Relaxed point defects in InSc3O10Ba6Se4Cu4 (Amm2)

Each is one defect in a periodic cell, named by the atoms that it adds and removes. Nearby atoms may have rearranged, and its site needn't be the most stable one. Unless it was free, the lattice is the bulk crystal's, which may come from another functional.

Sc in place of one O atom (Ba24Cu16In4O39Sc13Se16, charge -4, atomic moments summing to 0.6 μB), relaxed in r2SCAN:
112
Lattice="11.845 0 0 0 11.8451 0 5.9225 -2.9613 13.954" pbc="T T T"
Ba 8.916 0.049 0.009
Ba 0.027 8.925 0.006
Sc 8.774 3.067 1.749
In 12.149 5.642 1.786
Sc 2.99 8.587 1.795
O 4.473 9.943 1.792
O 7.373 1.664 1.95
Sc 2.808 3.293 1.924
Sc 9.006 8.887 1.881
O 4.376 4.429 2.01
In 5.943 5.942 1.963
O 1.592 10.103 1.979
In 5.927 -0.01 2.07
In 12 0.158 2.148
O 10.135 1.566 2.078
O 10.173 4.532 2.074
O 7.557 10.345 2.065
O 7.475 7.472 2.199
O 10.433 7.45 2.209
O 10.428 10.407 2.212
O 7.333 4.452 2.358
O 1.57 7.299 2.473
O 4.457 7.281 2.489
O 3.56 1.857 3.064
O 1.804 3.74 3.633
Ba 3.225 -0.593 3.652
Ba 8.781 0.024 3.847
Ba 5.857 2.858 3.93
Ba 11.249 3.023 3.92
Ba 8.951 5.986 3.873
Ba 11.884 8.836 3.902
Ba 5.987 8.943 3.871
Ba 2.981 5.938 4.254
Sc 2.329 2.149 4.601
Se 6.064 6.073 5.499
Se 8.855 8.839 5.48
Se 11.403 -0.242 5.693
Se 8.67 3.006 5.7
Se 11.801 5.89 5.74
Se 2.871 8.841 5.77
Se 5.921 -0.017 5.904
Cu 13.745 -0.736 6.379
Se 3.506 3.365 6.414
Cu 12.939 3.896 6.646
Cu 3.553 0.948 6.657
Cu 12.759 1.454 6.712
Cu 10.212 1.566 6.972
Cu 10.338 4.324 7.038
Cu 7.472 7.451 7.001
Cu 10.359 7.503 6.993
Cu 7.527 10.292 6.982
Cu 4.301 -1.479 7.06
Cu 7.397 1.459 7.135
Cu 7.4 4.622 7.073
Cu 13.233 7.381 7.118
Cu 4.582 7.524 7.052
Cu 10.16 10.113 7.113
Cu 4.917 4.98 7.277
Se 8.946 5.967 8.437
Se 8.89 -0.033 8.493
Se 14.897 6.105 8.521
Se 6.003 8.915 8.454
Se 11.81 8.862 8.498
Se 11.778 2.907 8.569
Se 6.103 3.078 8.582
Se 14.824 -0.079 8.82
Ba 14.85 3.014 9.764
Ba 5.947 0.034 9.867
Ba 11.806 -0.044 9.894
Ba 8.92 2.905 9.938
Ba 11.9 5.916 9.912
Ba 5.999 6.023 10.022
Ba 8.894 8.861 9.992
Ba 14.825 8.891 10.008
O 13.31 1.497 11.549
O 7.472 4.436 11.534
O 16.294 4.489 11.497
O 7.381 -1.475 11.584
O 16.308 1.52 11.615
O 10.409 4.412 11.559
O 13.379 4.451 11.599
O 10.344 -1.511 11.671
O 13.296 -1.464 11.681
O 16.305 -1.46 11.726
O 10.385 7.359 11.716
O 13.341 7.395 11.697
O 16.332 7.439 11.739
Sc 14.785 0.05 11.754
O 10.361 1.429 11.771
O 7.421 1.464 11.752
Sc 5.93 3.031 11.789
O 7.47 7.415 11.798
Sc 11.923 2.973 11.855
Sc 8.931 5.853 11.859
Sc 14.861 5.937 11.863
Sc 11.865 8.87 11.926
Sc 8.854 -0.077 11.962
Sc 5.939 8.909 11.989
Ba 8.968 2.904 13.623
Ba 17.618 -0.005 13.658
O 14.728 0.173 13.745
O 5.822 3.253 13.713
Ba 11.876 -0.023 13.752
O 11.892 3.038 13.823
Ba 14.936 3.036 13.826
O 8.871 5.543 13.789
O 14.907 5.873 13.849
Ba 8.931 8.711 13.843
O 11.811 -2.915 13.865
O 5.983 -2.833 13.931
O 8.764 -0.27 13.948
Ba 11.965 5.96 13.857

Sc in place of one Se atom (Ba24Cu16In4O40Sc13Se15, charge +1, atomic moments summing to 1.3 μB), relaxed in r2SCAN:
112
Lattice="11.845 0 0 0 11.8451 0 5.9225 -2.9613 13.954" pbc="T T T"
O 8.851 2.982 0.005
Ba 8.908 -0.007 0.061
Sc 2.963 2.975 1.941
Sc 8.878 2.969 1.986
In 5.913 5.932 2.019
In 11.831 5.9 2.021
Sc 2.97 8.879 1.966
Sc 8.872 8.867 1.961
In 5.94 0.017 2.054
In 11.869 -0.019 2.077
O 1.526 1.509 2.246
O 1.495 4.404 2.249
O 1.492 7.409 2.208
O 1.526 10.323 2.212
O 10.338 10.319 2.232
O 4.437 10.354 2.228
O 4.435 1.533 2.268
O 7.439 1.514 2.31
O 10.345 1.495 2.253
O 4.42 4.419 2.252
O 7.418 4.426 2.272
O 10.329 4.409 2.295
O 4.422 7.428 2.265
O 7.424 7.422 2.279
O 10.318 7.401 2.268
O 7.443 10.348 2.251
Ba 3.023 0.059 3.912
Ba 11.791 8.816 3.899
Ba 8.927 0.001 3.982
Ba 11.844 2.927 3.975
Ba 5.934 2.995 4
Ba 2.958 5.885 3.955
Ba 8.858 5.905 4.005
Ba 5.958 8.885 3.969
Se 2.959 8.881 5.201
Se 5.977 0.022 5.519
Se 11.838 5.878 5.525
Se 8.93 2.926 5.636
Se 2.981 2.956 5.618
Se 5.88 5.957 5.646
Se 8.89 8.867 5.62
Sc 12.505 -0.683 6.396
Cu 9.997 -1.156 6.833
Cu 13.009 1.817 6.822
Cu 10.614 1.233 6.857
Cu 4.664 -1.357 7.025
Cu 4.563 1.478 6.956
Cu 7.352 1.582 6.99
Cu 7.415 4.431 6.971
Cu 4.41 4.456 6.996
Cu 10.278 4.504 6.993
Cu 13.334 4.456 6.988
Cu 13.238 7.207 7.007
Cu 10.384 7.301 6.952
Cu 7.394 7.425 6.993
Cu 4.228 7.602 6.988
Cu 7.372 10.357 7.006
Cu 14.256 9.465 7.332
Se 14.701 -0.048 8.143
Se 11.903 8.994 8.153
Se 5.877 2.99 8.404
Se 8.861 5.974 8.399
Se 14.807 5.961 8.372
Se 5.876 8.871 8.365
Se 8.729 0.07 8.466
Se 11.777 3.106 8.46
Ba 5.861 0.007 10.004
Ba 11.803 0.044 9.986
Ba 8.845 2.997 9.968
Ba 14.772 2.967 9.956
Ba 5.907 5.937 9.979
Ba 11.829 5.991 9.995
Ba 8.874 8.913 9.971
Ba 14.817 8.872 10.163
O 10.351 -1.453 11.643
O 16.253 4.446 11.644
O 7.384 -1.47 11.68
O 16.266 -1.465 11.74
O 13.301 -1.441 11.661
O 7.369 1.486 11.683
O 10.332 1.508 11.664
O 13.303 1.491 11.658
O 16.234 1.484 11.651
O 7.379 4.462 11.698
O 10.348 4.48 11.67
O 13.312 4.467 11.655
O 7.399 7.423 11.672
O 10.353 7.446 11.684
O 13.31 7.42 11.729
O 16.288 7.392 11.735
Sc 8.855 0.018 11.935
Sc 5.887 2.962 11.94
Sc 11.824 2.995 11.931
Sc 8.874 5.943 11.95
Sc 14.772 0.022 11.993
Sc 14.79 5.906 11.974
Sc 5.931 8.889 11.994
Sc 11.829 8.927 11.991
O 5.939 -2.952 13.933
O 11.844 -2.892 13.923
Ba 5.919 -0.016 13.949
O 8.887 0.009 13.918
Ba 11.821 0.034 13.947
O 17.706 2.945 13.887
Ba 8.864 2.981 13.897
O 11.839 2.986 13.884
Ba 14.787 2.965 13.939
Ba 5.931 5.922 13.929
O 8.901 5.924 13.928
Ba 11.826 5.939 13.93
O 14.788 5.88 13.944
Ba 8.878 8.881 13.944

Sc in place of one Se atom (Ba24Cu16In4O40Sc13Se15, charge +3, atomic moments summing to 1.1 μB), relaxed in r2SCAN:
112
Lattice="11.845 0 0 0 11.8451 0 5.9225 -2.9613 13.954" pbc="T T T"
O 2.893 2.937 0.014
O 8.954 2.94 0.014
Ba 2.961 5.926 0.021
Ba 8.881 5.926 0.022
Ba 5.922 8.85 0.002
Ba 2.971 11.836 0.003
Ba 8.871 11.837 0.006
Ba 5.924 2.938 0.06
In 11.843 0.014 2.017
Sc 2.936 2.955 1.996
Sc 8.907 2.958 1.995
In 5.922 5.931 2.049
In 11.845 5.922 2.023
Sc 2.961 8.909 1.969
Sc 8.888 8.909 1.97
In 5.922 -0.016 2.067
O 7.433 1.497 2.246
O 4.407 4.424 2.23
O 7.436 4.427 2.227
O 1.503 7.437 2.224
O 4.422 7.446 2.243
O 7.425 7.446 2.242
O 10.344 7.438 2.227
O 4.41 1.496 2.252
O 1.498 4.424 2.282
O 10.346 4.425 2.283
O 1.499 10.362 2.31
O 4.404 10.352 2.341
O 7.443 10.352 2.339
O 10.345 10.362 2.314
O 1.491 1.503 2.355
O 10.351 1.504 2.354
Ba 5.924 2.981 3.89
Ba 2.965 5.971 3.933
Ba 8.883 5.975 3.936
Ba 11.846 8.858 3.931
Ba 2.96 -0.005 4.016
Ba 8.884 -0.004 4.018
Ba 11.846 3.013 3.985
Ba 5.925 8.879 3.97
Se 8.783 3.101 5.336
Se 3.064 3.093 5.355
Se 2.975 8.849 5.536
Se 8.872 8.853 5.549
Se 5.923 0.022 5.625
Se 5.927 5.933 5.581
Se 11.85 5.934 5.598
Cu 4.605 1.734 6.814
Cu 7.259 1.726 6.819
Cu 10.238 4.588 6.912
Cu 13.477 4.591 6.902
Cu 10.557 9.887 6.902
Cu 13.158 9.884 6.907
Cu 4.516 10.224 6.915
Cu 7.291 10.217 6.89
Sc 11.845 0.367 6.978
Cu 4.472 4.442 6.98
Cu 7.389 4.433 6.979
Cu 10.245 7.298 6.983
Cu 13.446 7.298 6.985
Cu 4.443 7.377 6.97
Cu 7.395 7.386 6.988
Cu 9.76 2.068 7.112
Cu 13.933 2.053 7.134
Se 9.204 -0.073 7.979
Se 14.497 -0.079 7.995
Se 11.847 2.877 8.147
Se 5.924 2.965 8.43
Se 8.836 5.882 8.415
Se 14.857 5.883 8.42
Se 5.917 8.874 8.398
Se 11.849 8.694 8.484
Ba 5.923 -0.011 9.946
Ba 11.844 5.845 9.998
Ba 5.921 5.911 10.004
Ba 8.885 8.868 10.001
Ba 14.802 8.865 10.005
Ba 8.876 2.942 10.073
Ba 14.81 2.945 10.073
Ba 11.846 -0.088 10.212
O 7.405 -1.473 11.604
O 16.286 -1.474 11.605
O 7.403 1.445 11.632
O 16.284 1.445 11.626
O 10.366 7.361 11.645
O 10.341 -1.523 11.748
O 10.354 1.443 11.696
O 13.335 1.443 11.699
O 7.403 4.427 11.702
O 10.361 4.405 11.694
O 13.323 4.406 11.695
O 16.282 4.427 11.701
O 7.407 7.398 11.681
O 13.32 7.361 11.652
O 16.281 7.397 11.682
O 13.348 -1.523 11.753
Sc 5.922 8.888 11.944
Sc 8.858 -0.025 12.01
Sc 14.833 -0.026 12.01
Sc 5.919 2.938 11.953
Sc 11.843 2.932 12.011
Sc 8.883 5.918 11.971
Sc 14.802 5.917 11.971
Sc 11.843 8.812 11.993
O 5.922 -2.916 13.894
Ba 5.922 0.009 13.948
O 5.919 2.908 13.893
O 11.842 2.938 13.928
Ba 5.922 5.912 13.915
O 8.895 5.965 13.946
O 14.799 5.963 13.947
O 11.84 8.783 13.935

Sc in place of one Se atom (Ba24Cu16In4O40Sc13Se15, charge +5), loosely relaxed in r2SCAN:
112
Lattice="11.845 0 0 0 11.8451 0 5.9225 -2.9613 13.954" pbc="T T T"
Ba 8.884 5.934 0.032
O 8.888 8.928 0.016
Sc 2.962 3.01 1.913
Sc 2.962 8.83 1.915
In 5.975 0.005 1.968
In 11.799 0.003 1.969
Sc 8.886 2.94 1.979
In 5.912 5.916 2.047
In 11.855 5.914 2.047
Sc 8.889 8.898 1.989
O 1.475 1.531 2.176
O 4.451 1.533 2.175
O 1.474 10.315 2.164
O 4.453 10.317 2.159
O 7.423 4.401 2.267
O 10.345 4.4 2.271
O 1.519 7.417 2.343
O 4.406 7.419 2.342
O 7.421 7.434 2.261
O 10.35 7.432 2.264
O 7.439 1.489 2.374
O 10.334 1.488 2.367
O 1.52 4.419 2.351
O 4.402 4.42 2.35
O 7.438 10.358 2.353
O 10.338 10.356 2.356
Ba 2.966 -0.002 3.515
Ba 5.931 2.965 3.927
Ba 11.838 2.964 3.926
Ba 5.934 8.878 3.916
Ba 11.836 8.873 3.923
Ba 8.89 -0.002 4.049
Ba 2.961 5.918 4.034
Ba 8.885 5.919 3.954
Se 5.956 5.924 5.54
Se 11.804 5.921 5.546
Se 8.881 8.848 5.544
Se 8.883 2.991 5.557
Se 12.136 -0.005 5.849
Se 2.956 2.681 5.834
Se 2.963 9.16 5.838
Se 5.641 0.002 5.857
Sc 2.962 0.003 6.508
Cu 4.906 1.969 6.966
Cu 12.844 1.959 6.971
Cu 7.433 4.48 6.992
Cu 10.336 4.459 7.013
Cu 7.428 7.362 7.006
Cu 10.326 7.371 6.995
Cu 4.918 9.877 6.97
Cu 12.858 9.878 6.964
Cu 7.53 1.735 7.142
Cu 10.229 1.737 7.137
Cu 4.695 4.582 7.134
Cu 13.081 4.562 7.099
Cu 4.658 7.28 7.083
Cu 13.064 7.253 7.143
Cu 7.516 10.137 7.088
Cu 10.222 10.1 7.139
Se 8.884 -0.004 8.26
Se 14.804 5.911 8.255
Se 8.887 5.92 8.4
Se 6.021 3.065 8.597
Se 11.75 3.069 8.602
Se 6.036 8.765 8.587
Se 11.742 8.775 8.595
Ba 5.978 0.001 10.009
Ba 11.79 0.004 10.011
Ba 14.809 3.018 10.045
Ba 14.809 8.813 9.995
Ba 8.884 2.975 10.078
Ba 5.932 5.919 10.089
Ba 11.835 5.916 10.092
Ba 8.879 8.864 10.065
O 13.35 -1.465 11.542
O 16.266 -1.465 11.544
O 13.342 1.458 11.604
O 16.272 1.455 11.602
O 7.406 -1.472 11.691
O 10.363 -1.473 11.69
O 7.397 1.466 11.67
O 10.372 1.467 11.666
O 7.395 4.432 11.725
O 10.37 4.432 11.726
O 13.339 4.437 11.715
O 16.275 4.437 11.716
O 13.346 7.4 11.672
O 16.268 7.4 11.672
O 7.405 7.406 11.752
O 10.363 7.407 11.751
Sc 5.891 8.896 11.932
Sc 11.879 8.897 11.931
Sc 8.885 0.016 11.958
Sc 14.806 -0.01 11.984
Sc 5.906 2.941 11.977
Sc 11.859 2.942 11.978
Sc 8.882 5.9 11.973
Sc 14.807 5.92 12.002
Ba 8.885 8.875 13.798
O 11.956 -2.903 13.867
O 17.664 -2.908 13.868
Ba 5.93 0.003 13.917
Ba 11.841 0.005 13.917
O 8.887 0.075 13.922
O 5.927 2.916 13.922
O 11.84 2.919 13.922
Ba 8.885 2.966 13.914
O 8.884 5.839 13.933
Ba 5.926 5.908 13.921
Ba 11.845 5.909 13.92
Ba 14.809 8.863 13.913
O 14.808 -0.062 13.951

Sc in place of one Se atom (Ba24Cu16In4O40Sc13Se15, charge -1), relaxed in r2SCAN:
112
Lattice="11.845 0 0 0 11.8451 0 5.9225 -2.9613 13.954" pbc="T T T"
Ba 8.953 -0.012 0.06
O 11.846 0.006 0.067
Ba 11.847 2.878 0.054
Ba 11.846 8.969 0.066
Ba 2.897 11.832 0.054
Sc 2.998 2.995 1.946
Sc 8.849 2.994 1.948
In 5.928 0.008 2.024
In 5.921 5.911 2.03
In 11.845 5.919 1.998
Sc 2.989 8.848 1.96
Sc 8.857 8.848 1.961
O 1.579 1.572 2.135
O 10.276 1.573 2.132
O 1.576 10.278 2.144
O 10.275 10.278 2.149
O 4.435 1.513 2.293
O 7.42 1.511 2.296
O 1.521 4.441 2.251
O 4.432 4.43 2.332
O 7.413 4.429 2.327
O 10.325 4.441 2.251
O 1.516 7.399 2.26
O 4.437 7.41 2.302
O 7.407 7.409 2.298
O 10.33 7.399 2.261
O 4.437 10.334 2.268
O 7.416 10.336 2.273
In 11.851 0.005 2.389
Ba 3.01 0.004 3.918
Ba 8.857 0.004 3.934
Ba 11.846 3.008 3.896
Ba 11.843 8.84 3.906
Ba 5.925 2.968 4.019
Ba 2.96 5.919 4.007
Ba 8.885 5.916 4.005
Ba 5.923 8.874 4.003
Se 5.935 -0.013 5.528
Sc 11.878 0.003 5.629
Se 2.98 2.998 5.636
Se 8.878 2.998 5.626
Se 5.927 5.924 5.59
Se 11.841 5.934 5.623
Se 8.868 8.846 5.604
Se 2.966 8.86 5.607
Cu 10.625 1.843 6.885
Cu 13.048 1.886 6.897
Cu 10.618 10.011 6.896
Cu 13.049 9.975 6.906
Cu 7.396 -1.462 6.987
Cu 4.452 -1.436 6.991
Cu 4.462 1.396 6.982
Cu 7.394 1.429 6.995
Cu 7.369 4.449 6.993
Cu 4.478 4.481 7.01
Cu 4.474 7.393 6.975
Cu 7.376 7.395 7.006
Cu 10.374 4.508 7.069
Cu 13.315 4.519 7.058
Cu 13.31 7.347 7.07
Cu 10.36 7.373 7.061
Se 9.01 -0.016 8.194
Se 14.656 -0.009 8.179
Se 5.916 2.921 8.359
Se 8.838 5.929 8.423
Se 14.852 5.939 8.424
Se 5.918 8.91 8.369
Se 11.84 3.167 8.645
Se 11.839 8.683 8.658
Ba 11.84 -0.006 9.894
Ba 5.923 -0.021 9.985
Ba 8.862 2.944 9.959
Ba 14.825 2.947 9.956
Ba 5.921 5.936 10.022
Ba 8.852 8.892 10.016
Ba 14.834 8.894 10.015
Ba 11.842 5.923 10.082
O 10.366 -1.465 11.644
O 13.323 -1.462 11.64
O 7.412 1.467 11.632
O 10.365 1.47 11.626
O 13.325 1.47 11.628
O 16.276 1.468 11.627
O 7.403 -1.476 11.725
O 16.287 -1.475 11.724
O 7.405 4.428 11.654
O 10.344 4.428 11.728
O 13.345 4.43 11.728
O 16.283 4.429 11.655
O 7.394 7.403 11.747
O 10.345 7.395 11.743
O 13.344 7.396 11.741
O 16.295 7.405 11.744
Sc 8.897 0.003 11.947
Sc 14.793 0.003 11.95
Sc 5.92 2.949 11.934
Sc 11.845 2.946 11.922
Sc 11.845 8.89 11.94
Sc 8.873 5.911 11.973
Sc 14.815 5.913 11.972
Sc 5.922 8.888 12.067
O 11.848 -2.916 13.896
Ba 11.847 -0.01 13.863
O 8.968 0.071 13.918
O 14.727 0.071 13.92
O 5.922 2.941 13.876
O 11.843 2.909 13.89
Ba 8.886 2.966 13.887
Ba 14.804 2.967 13.889
O 8.919 5.848 13.941
Ba 11.846 5.927 13.921
O 14.774 5.851 13.941

Sc in place of one Se atom (Ba24Cu16In4O40Sc13Se15, charge -3), loosely relaxed in r2SCAN:
112
Lattice="11.845 0 0 0 11.8451 0 5.9225 -2.9613 13.954" pbc="T T T"
Ba 2.896 -0.004 0.023
Ba 11.843 2.879 0.019
Ba 8.964 -0.001 0.056
Ba 11.831 8.952 0.099
O 11.86 11.798 0.08
Sc 3.026 3.011 1.914
Sc 8.832 2.972 1.898
Sc 2.965 8.839 1.946
In 5.939 0.002 1.998
In 5.904 5.902 2.016
In 11.834 5.938 2.02
Sc 8.826 8.827 1.978
O 1.596 1.586 2.068
O 10.268 1.567 2.06
O 1.563 10.263 2.121
O 4.47 1.533 2.228
O 10.309 4.442 2.183
O 1.536 4.469 2.189
O 10.249 10.248 2.162
O 4.442 10.319 2.186
O 7.425 1.497 2.304
O 7.401 4.41 2.291
O 1.488 7.422 2.331
O 4.408 7.399 2.291
O 7.382 7.387 2.293
O 10.315 7.402 2.333
O 7.396 10.319 2.291
In 11.829 -0.019 2.371
O 4.431 4.438 2.365
Ba 2.987 0.015 3.809
Ba 11.849 2.982 3.78
Ba 8.856 -0.044 3.974
Ba 5.944 2.947 4.018
Ba 2.941 5.938 4.025
Ba 8.858 5.865 4.004
Ba 5.869 8.864 3.998
Ba 11.784 8.855 4.004
Se 5.864 5.876 5.534
Sc 11.795 -0.063 5.591
Se 5.901 0.005 5.599
Se 3.043 3.045 5.565
Se 11.855 5.914 5.618
Se 8.664 8.674 5.592
Se 8.892 2.952 5.712
Se 2.961 8.909 5.685
Cu 14.015 -0.781 6.742
Cu 13.393 1.541 6.66
Cu 11.051 2.148 6.721
Cu 10.169 10.256 6.717
Cu 12.893 4.019 6.795
Cu 4.077 1.104 6.887
Cu 7.419 -1.463 6.996
Cu 7.316 4.463 6.993
Cu 7.233 7.238 7.01
Cu 4.455 7.351 7.006
Cu 10.341 7.434 7.007
Cu 7.381 1.43 7.065
Cu 4.479 4.492 7.056
Cu 10.329 4.581 7.056
Cu 13.336 7.42 7.083
Cu 4.583 10.342 7.066
Se 8.835 -0.042 8.425
Se 5.898 2.945 8.389
Se 8.836 5.933 8.436
Se 14.81 5.921 8.401
Se 5.941 8.846 8.437
Se 11.808 8.85 8.39
Se 11.809 3.132 8.823
Se 15.004 -0.071 8.85
Ba 11.848 -0.007 9.805
Ba 8.841 2.953 9.942
Ba 14.831 2.989 9.956
Ba 5.9 5.928 10.026
Ba 11.84 6.002 10.004
Ba 14.832 8.827 10.009
Ba 8.877 8.883 10.003
Ba 6.009 -0.026 10.07
O 10.391 -1.461 11.637
O 13.324 -1.474 11.621
O 10.374 1.476 11.611
O 7.405 4.441 11.647
O 7.427 1.497 11.744
O 13.332 1.486 11.657
O 16.27 4.441 11.675
O 10.343 4.456 11.728
O 13.327 4.458 11.72
O 7.399 7.394 11.733
O 10.354 7.406 11.735
O 13.333 7.396 11.716
O 7.431 -1.496 11.814
O 16.314 -1.503 11.836
O 16.304 1.493 11.753
O 16.289 7.387 11.784
Sc 8.93 0.007 11.925
Sc 14.813 -0.006 11.886
Sc 11.839 2.968 11.881
Sc 11.859 8.903 11.931
Sc 5.919 2.977 11.968
Sc 8.871 5.909 11.958
Sc 14.796 5.908 11.982
Sc 5.927 8.861 12.083
Ba 11.871 0.003 13.796
O 11.891 -2.92 13.879
O 14.684 0.042 13.883
O 9.036 0.093 13.897
O 11.818 2.926 13.874
Ba 14.789 2.93 13.863
Ba 8.88 2.957 13.861
O 5.925 3.066 13.906
O 8.889 5.825 13.929
Ba 11.825 5.912 13.884
O 14.743 5.833 13.953

Sc in place of one Se atom (Ba24Cu16In4O40Sc13Se15, charge +2, atomic moments summing to 0.6 μB), relaxed in r2SCAN:
112
Lattice="11.845 0 0 0 11.8451 0 5.9225 -2.9613 13.954" pbc="T T T"
Ba 8.901 -0.004 0.049
Ba 5.901 2.99 0.016
O 8.869 2.977 0.006
Sc 2.955 2.97 1.948
In 11.867 -0.014 2.039
Sc 8.882 2.968 1.987
In 5.912 5.934 2.022
In 11.831 5.901 2.014
Sc 2.968 8.88 1.957
Sc 8.878 8.876 1.958
In 5.943 0.015 2.051
O 1.496 7.408 2.201
O 1.519 10.331 2.235
O 4.438 10.349 2.225
O 1.517 1.501 2.277
O 4.434 1.53 2.264
O 7.441 1.513 2.306
O 10.351 1.491 2.266
O 1.489 4.4 2.26
O 4.416 4.416 2.255
O 7.417 4.426 2.26
O 10.331 4.409 2.296
O 4.418 7.43 2.265
O 7.427 7.428 2.28
O 10.32 7.405 2.26
O 10.347 10.331 2.252
O 7.45 10.354 2.264
Ba 3.03 0.033 3.896
Ba 2.957 5.891 3.945
Ba 11.815 8.81 3.881
Ba 8.919 0.015 3.98
Ba 11.828 2.939 3.974
Ba 5.942 2.993 3.991
Ba 8.859 5.899 3.992
Ba 5.953 8.885 3.959
Se 2.961 8.875 5.216
Se 5.98 0.013 5.522
Se 11.843 5.872 5.531
Se 2.955 2.92 5.607
Se 8.929 2.925 5.622
Se 8.924 8.884 5.604
Se 5.882 5.956 5.66
Sc 12.523 -0.688 6.478
Cu 9.997 -1.255 6.904
Cu 4.575 1.484 6.938
Cu 13.07 1.854 6.891
Cu 10.369 7.274 6.936
Cu 4.65 -1.359 7.009
Cu 10.661 1.168 6.969
Cu 7.329 1.606 6.985
Cu 4.381 4.449 6.981
Cu 7.431 4.42 6.969
Cu 10.235 4.534 6.99
Cu 13.367 4.47 6.994
Cu 13.234 7.211 7.005
Cu 7.392 7.458 6.986
Cu 4.231 7.601 6.987
Cu 7.372 10.326 7
Cu 14.253 9.464 7.34
Se 14.68 -0.03 8.135
Se 11.883 9.009 8.145
Se 8.776 0.103 8.403
Se 5.865 2.995 8.396
Se 11.73 3.074 8.404
Se 8.846 5.99 8.401
Se 14.798 5.963 8.37
Se 5.87 8.888 8.363
Ba 5.871 0.016 9.998
Ba 11.81 0.04 10.04
Ba 8.839 3.002 9.98
Ba 14.766 2.968 9.973
Ba 5.905 5.94 9.975
Ba 11.82 5.98 9.998
Ba 8.877 8.914 9.983
Ba 14.816 8.875 10.167
O 7.389 -1.462 11.65
O 16.238 1.483 11.637
O 16.251 4.448 11.645
O 13.305 4.466 11.64
O 10.35 -1.454 11.657
O 16.271 -1.458 11.716
O 13.307 -1.446 11.671
O 7.371 1.486 11.668
O 10.329 1.509 11.674
O 13.304 1.493 11.669
O 7.376 4.465 11.694
O 10.345 4.478 11.658
O 7.4 7.426 11.66
O 10.354 7.445 11.674
O 13.306 7.417 11.711
O 16.286 7.396 11.723
Sc 8.855 0.022 11.95
Sc 5.885 2.963 11.936
Sc 11.819 2.995 11.945
Sc 8.872 5.945 11.944
Sc 14.78 0.023 11.995
Sc 14.787 5.909 11.971
Sc 5.933 8.896 11.973
Sc 11.831 8.92 11.994
O 5.946 -2.941 13.911
O 11.851 -2.907 13.923
Ba 5.917 -0.005 13.94
O 8.866 0.002 13.928
O 17.709 2.938 13.882
Ba 8.86 2.983 13.906
O 11.835 2.995 13.89
Ba 14.786 2.969 13.946
Ba 5.928 5.916 13.906
O 8.896 5.933 13.922
Ba 11.827 5.94 13.935
O 14.787 5.895 13.941
Ba 8.887 8.882 13.932

Sc in place of one Se atom (Ba24Cu16In4O40Sc13Se15, charge +4, atomic moments summing to 0.5 μB), relaxed in r2SCAN:
112
Lattice="11.845 0 0 0 11.8451 0 5.9225 -2.9613 13.954" pbc="T T T"
Ba 8.884 5.935 0.012
O 8.889 8.928 0.005
Sc 2.962 3.004 1.909
Sc 2.961 8.839 1.927
In 5.968 0.006 1.977
In 11.805 0.005 1.979
Sc 8.884 2.941 1.978
In 5.912 5.916 2.045
In 11.855 5.915 2.043
Sc 8.889 8.899 1.978
O 1.481 1.529 2.187
O 4.445 1.53 2.186
O 1.479 10.321 2.183
O 4.447 10.322 2.178
O 1.52 4.419 2.344
O 4.401 4.42 2.347
O 7.421 4.402 2.267
O 10.345 4.402 2.269
O 1.518 7.418 2.342
O 4.406 7.42 2.341
O 7.423 7.435 2.259
O 10.35 7.433 2.262
O 7.438 10.357 2.347
O 7.437 1.49 2.369
O 10.334 1.49 2.362
O 10.337 10.355 2.352
Ba 2.965 0.002 3.594
Ba 5.93 2.963 3.932
Ba 11.838 2.963 3.926
Ba 5.931 8.881 3.916
Ba 11.842 8.879 3.927
Ba 2.96 5.919 4.037
Ba 8.884 5.915 3.954
Ba 8.888 0.003 4.051
Se 5.955 5.925 5.543
Se 8.883 2.991 5.557
Se 11.805 5.921 5.55
Se 8.88 8.847 5.552
Se 5.685 0.006 5.846
Se 12.088 -0.013 5.845
Se 2.96 2.723 5.839
Se 2.965 9.114 5.835
Sc 2.958 0.005 6.663
Cu 4.931 1.981 6.932
Cu 12.809 1.981 6.905
Cu 4.949 9.861 6.908
Cu 12.846 9.861 6.934
Cu 7.438 4.483 6.994
Cu 10.329 4.463 7.009
Cu 7.432 7.355 7.008
Cu 10.322 7.362 7
Cu 7.536 1.713 7.134
Cu 10.23 1.712 7.12
Cu 4.68 4.58 7.129
Cu 13.094 4.557 7.093
Cu 4.65 7.281 7.083
Cu 13.085 7.252 7.138
Cu 7.516 10.144 7.091
Cu 10.225 10.112 7.139
Se 8.884 -0.009 8.301
Se 14.805 5.91 8.293
Se 8.884 5.918 8.42
Se 6.027 3.067 8.593
Se 11.753 3.062 8.598
Se 6.025 8.773 8.589
Se 11.742 8.772 8.595
Ba 5.94 0.002 9.988
Ba 11.829 0.005 9.986
Ba 14.807 2.984 10.015
Ba 14.809 8.854 9.973
Ba 8.888 2.975 10.066
Ba 5.931 5.92 10.077
Ba 11.834 5.911 10.08
Ba 8.878 8.865 10.064
O 13.346 -1.466 11.576
O 16.268 -1.467 11.581
O 13.34 1.462 11.631
O 16.273 1.46 11.628
O 7.402 -1.47 11.689
O 10.367 -1.471 11.684
O 7.395 1.466 11.662
O 10.376 1.467 11.661
O 7.398 4.434 11.728
O 10.368 4.434 11.732
O 13.34 4.434 11.708
O 16.273 4.434 11.706
O 13.346 7.404 11.665
O 16.267 7.404 11.667
O 7.404 7.404 11.756
O 10.363 7.404 11.755
Sc 8.886 0.015 11.941
Sc 5.893 8.895 11.935
Sc 11.875 8.896 11.932
Sc 14.805 -0.008 11.982
Sc 5.908 2.943 11.972
Sc 11.859 2.944 11.974
Sc 8.882 5.902 11.978
Sc 14.806 5.921 11.985
Ba 8.884 8.879 13.817
O 11.946 -2.914 13.872
O 17.673 -2.92 13.874
Ba 5.932 0.001 13.898
Ba 11.838 0.003 13.899
O 8.886 0.072 13.912
O 5.932 2.922 13.918
O 11.835 2.925 13.92
Ba 8.885 2.966 13.915
O 8.883 5.846 13.941
Ba 5.926 5.91 13.918
Ba 11.845 5.911 13.919
Ba 14.808 8.866 13.896
O 14.806 -0.057 13.952
